Relaxed surfaces of Li5Au4 (P-3m1)

Miller indices refer to the conventional cell with roughly a = 4.3 Å, c = 7.9 Å. A slab's termination, or an adsorbate's site, needn't be the most stable one. Unless it was free, the lattice is the bulk crystal's, which may come from another functional.

A (0001) slab (8 Au and 10 Li atoms), relaxed in r2SCAN:
18
Lattice="4.3418 0 0 -2.1709 3.7601 0 0 0 29.7422" pbc="T T F"
Li 2.171 1.253 7.135
Au 0 0 8.165
Li 0 2.507 8.905
Au 2.171 1.253 9.829
Li 0 0 10.802
Au 0 2.507 11.696
Li 2.171 1.253 12.477
Au 0 0 13.474
Li 0 2.507 14.379
Li 2.171 1.253 15.364
Au 0 0 16.268
Li 0 2.507 17.265
Au 2.171 1.253 18.046
Li 0 0 18.94
Au 0 2.507 19.914
Li 2.171 1.253 20.838
Au 0 0 21.577
Li 0 2.507 22.608

A (0001) slab with H added as an adsorbate (24 Au, 1 H and 30 Li atoms), relaxed in r2SCAN with the first 27 atoms held:
55
Lattice="0 7.5202 0 -6.5127 3.7601 0 0 0 29.7422" pbc="T T F"
Li -2.171 1.253 5.885
Li -4.342 5.013 5.885
Li 0 5.013 5.885
Au 0 0 6.915
Au -2.171 3.76 6.915
Au -4.342 7.52 6.915
Li -4.342 2.507 7.655
Li 0 2.507 7.655
Li -2.171 6.267 7.655
Au -2.171 1.253 8.579
Au -4.342 5.013 8.579
Au 0 5.013 8.579
Li 0 0 9.552
Li -2.171 3.76 9.552
Li -4.342 7.52 9.552
Au -4.342 2.507 10.446
Au 0 2.507 10.446
Au -2.171 6.267 10.446
Li -2.171 1.253 11.227
Li -4.342 5.013 11.227
Li 0 5.013 11.227
Au 0 0 12.224
Au -2.171 3.76 12.224
Au -4.342 7.52 12.224
Li -4.342 2.507 13.129
Li 0 2.507 13.129
Li -2.171 6.267 13.129
Li -2.169 1.26 14.083
Li -4.344 5.02 14.083
Li 0 5.033 14.176
Au 0 0.029 15.019
Au -2.183 3.765 15.012
Au -4.33 7.525 15.012
Li -2.132 6.279 16.004
Li -4.381 10.04 16.004
Li 0 2.562 16.051
Au -2.192 1.291 16.749
Au -4.321 5.051 16.749
Au 0 5.012 16.933
Li 0 0.106 17.675
Li -2.174 3.798 17.695
Li -4.339 7.558 17.695
Au -4.355 2.595 18.641
Au -2.158 6.355 18.641
Au 0 2.564 18.75
Li -2.217 1.365 19.528
Li -4.296 5.125 19.528
Li 0 5.169 19.7
Au 0 0.277 20.337
Au -2.211 3.847 20.343
Au -4.302 7.607 20.343
Li -4.411 2.597 21.353
Li 0 2.751 21.407
Li -2.102 6.357 21.353
H 0 6.542 21.489

A (0001) slab with H added as an adsorbate (24 Au, 1 H and 30 Li atoms), relaxed in r2SCAN with the first 27 atoms held:
55
Lattice="0 7.5202 0 -6.5127 3.7601 0 0 0 29.7422" pbc="T T F"
Li -2.171 1.253 5.885
Li -4.342 5.013 5.885
Li 0 5.013 5.885
Au 0 0 6.915
Au -2.171 3.76 6.915
Au -4.342 7.52 6.915
Li -4.342 2.507 7.655
Li 0 2.507 7.655
Li -2.171 6.267 7.655
Au -2.171 1.253 8.579
Au -4.342 5.013 8.579
Au 0 5.013 8.579
Li 0 0 9.552
Li -2.171 3.76 9.552
Li -4.342 7.52 9.552
Au -4.342 2.507 10.446
Au 0 2.507 10.446
Au -2.171 6.267 10.446
Li -2.171 1.253 11.227
Li -4.342 5.013 11.227
Li 0 5.013 11.227
Au 0 0 12.224
Au -2.171 3.76 12.224
Au -4.342 7.52 12.224
Li -4.342 2.507 13.129
Li 0 2.507 13.129
Li -2.171 6.267 13.129
Li -2.165 1.255 14.119
Li -4.347 5.015 14.119
Li 0 5.022 14.1
Au 0 0.005 15.01
Au -2.169 3.768 15.017
Au -4.344 7.529 15.017
Li -4.348 2.523 16.022
Li 0 2.487 16.017
Li -2.164 6.283 16.022
Au -2.21 1.279 16.811
Au -4.303 5.04 16.811
Au 0 4.98 16.769
Li 0 7.513 17.638
Li -2.172 3.761 17.706
Li -4.341 7.521 17.706
Au 0 2.482 18.67
Au -2.135 6.281 18.688
Au -4.378 10.041 18.688
Li 0 4.957 19.545
Li -4.309 5.027 19.568
Li -2.204 8.787 19.568
Au 0 7.473 20.293
Au -2.163 3.754 20.358
Au -4.35 7.515 20.358
Li 0 2.405 21.397
Li -4.366 2.53 21.391
Li -2.147 6.29 21.391
H 0 0.319 21.938

A (0001) slab with S added as an adsorbate (24 Au, 30 Li and 1 S atoms), relaxed in r2SCAN with the first 27 atoms held:
55
Lattice="0 7.5202 0 -6.5127 3.7601 0 0 0 29.7422" pbc="T T F"
Li -2.171 1.253 5.885
Li -4.342 5.013 5.885
Li 0 5.013 5.885
Au 0 0 6.915
Au -2.171 3.76 6.915
Au -4.342 7.52 6.915
Li -4.342 2.507 7.655
Li 0 2.507 7.655
Li -2.171 6.267 7.655
Au -2.171 1.253 8.579
Au -4.342 5.013 8.579
Au 0 5.013 8.579
Li 0 0 9.552
Li -2.171 3.76 9.552
Li -4.342 7.52 9.552
Au -4.342 2.507 10.446
Au 0 2.507 10.446
Au -2.171 6.267 10.446
Li -2.171 1.253 11.227
Li -4.342 5.013 11.227
Li 0 5.013 11.227
Au 0 0 12.224
Au -2.171 3.76 12.224
Au -4.342 7.52 12.224
Li -4.342 2.507 13.129
Li 0 2.507 13.129
Li -2.171 6.267 13.129
Li -4.336 5.005 14.06
Li -6.502 8.773 14.06
Li -2.125 1.227 14.239
Au -2.166 3.779 14.992
Au -4.356 7.507 14.992
Au -6.449 3.723 15.053
Li -0.016 2.461 16
Li -2.139 6.304 16
Li -4.212 2.432 16.147
Au -4.307 4.99 16.71
Au -6.475 8.755 16.71
Au -2.08 1.201 17.038
Li -2.116 3.737 17.642
Li -4.294 7.485 17.642
Li -6.299 3.637 17.846
Au -6.414 6.228 18.594
Au -2.088 6.201 18.594
Au -4.102 2.369 18.888
Li -4.233 4.945 19.485
Li -6.399 8.714 19.485
Li -1.744 1.007 19.81
Au -2.023 3.781 20.252
Au -4.286 7.382 20.252
Au -5.944 3.432 20.608
Li -2.15 6.17 21.487
Li -6.418 6.297 21.487
Li -3.232 1.866 21.762
S -1.083 0.625 22.14

A (0001) slab with S added as an adsorbate (24 Au, 30 Li and 1 S atoms), relaxed in r2SCAN with the first 27 atoms held:
55
Lattice="0 7.5202 0 -6.5127 3.7601 0 0 0 29.7422" pbc="T T F"
Li -2.171 1.253 5.885
Li -4.342 5.013 5.885
Li 0 5.013 5.885
Au 0 0 6.915
Au -2.171 3.76 6.915
Au -4.342 7.52 6.915
Li -4.342 2.507 7.655
Li 0 2.507 7.655
Li -2.171 6.267 7.655
Au -2.171 1.253 8.579
Au -4.342 5.013 8.579
Au 0 5.013 8.579
Li 0 0 9.552
Li -2.171 3.76 9.552
Li -4.342 7.52 9.552
Au -4.342 2.507 10.446
Au 0 2.507 10.446
Au -2.171 6.267 10.446
Li -2.171 1.253 11.227
Li -4.342 5.013 11.227
Li 0 5.013 11.227
Au 0 0 12.224
Au -2.171 3.76 12.224
Au -4.342 7.52 12.224
Li -4.342 2.507 13.129
Li 0 2.507 13.129
Li -2.171 6.267 13.129
Li -2.171 1.257 14.084
Li -4.345 5.012 14.084
Li -0.014 5.022 14.188
Au -0.003 0.038 15.016
Au -2.205 3.743 15.016
Au -4.326 7.511 14.994
Li -2.149 6.254 16.017
Li -0.009 2.563 16.07
Li -4.396 10.007 16.07
Au -2.18 1.261 16.748
Au -4.353 5.017 16.748
Au -0.025 5.028 16.904
Li -4.374 7.539 17.645
Li -0.016 0.043 17.723
Li -2.216 3.753 17.723
Au -2.204 6.286 18.614
Au -0.044 2.546 18.732
Au -4.397 10.046 18.732
Li -2.212 1.306 19.541
Li -4.408 5.023 19.541
Li -0.088 5.064 19.664
Au -4.287 7.489 20.219
Au -0.072 0.152 20.354
Au -2.339 3.746 20.354
Li -2.277 6.328 21.523
Li -6.511 6.636 21.546
Li -4.661 9.841 21.546
S -0.335 5.207 22.02

A (0001) slab (24 Au and 30 Li atoms), relaxed in r2SCAN with the first 27 atoms held:
54
Lattice="0 7.5202 0 -6.5127 3.7601 0 0 0 29.7422" pbc="T T F"
Li -2.171 1.253 5.885
Li -4.342 5.013 5.885
Li 0 5.013 5.885
Au 0 0 6.915
Au -2.171 3.76 6.915
Au -4.342 7.52 6.915
Li -4.342 2.507 7.655
Li 0 2.507 7.655
Li -2.171 6.267 7.655
Au -2.171 1.253 8.579
Au -4.342 5.013 8.579
Au 0 5.013 8.579
Li 0 0 9.552
Li -2.171 3.76 9.552
Li -4.342 7.52 9.552
Au -4.342 2.507 10.446
Au 0 2.507 10.446
Au -2.171 6.267 10.446
Li -2.171 1.253 11.227
Li -4.342 5.013 11.227
Li 0 5.013 11.227
Au 0 0 12.224
Au -2.171 3.76 12.224
Au -4.342 7.52 12.224
Li -4.342 2.507 13.129
Li 0 2.507 13.129
Li -2.171 6.267 13.129
Li -2.185 1.262 14.116
Li -4.356 5.022 14.116
Li -0.015 5.022 14.116
Au -0.022 0.013 15.01
Au -2.193 3.773 15.01
Au -4.364 7.533 15.01
Li -4.368 2.522 16.021
Li -0.027 2.522 16.021
Li -2.198 6.282 16.021
Au -2.201 1.271 16.797
Au -4.372 5.031 16.796
Au -0.03 5.031 16.796
Li -0.033 0.019 17.688
Li -2.204 3.779 17.688
Li -4.375 7.54 17.688
Au -4.379 2.528 18.671
Au -0.037 2.529 18.671
Au -2.209 6.288 18.671
Li -2.21 1.276 19.595
Li -4.38 5.035 19.597
Li -0.038 5.036 19.597
Au -0.041 0.024 20.326
Au -2.21 3.783 20.325
Au -4.381 7.543 20.325
Li -4.38 2.529 21.352
Li -0.04 2.53 21.352
Li -2.211 6.29 21.352
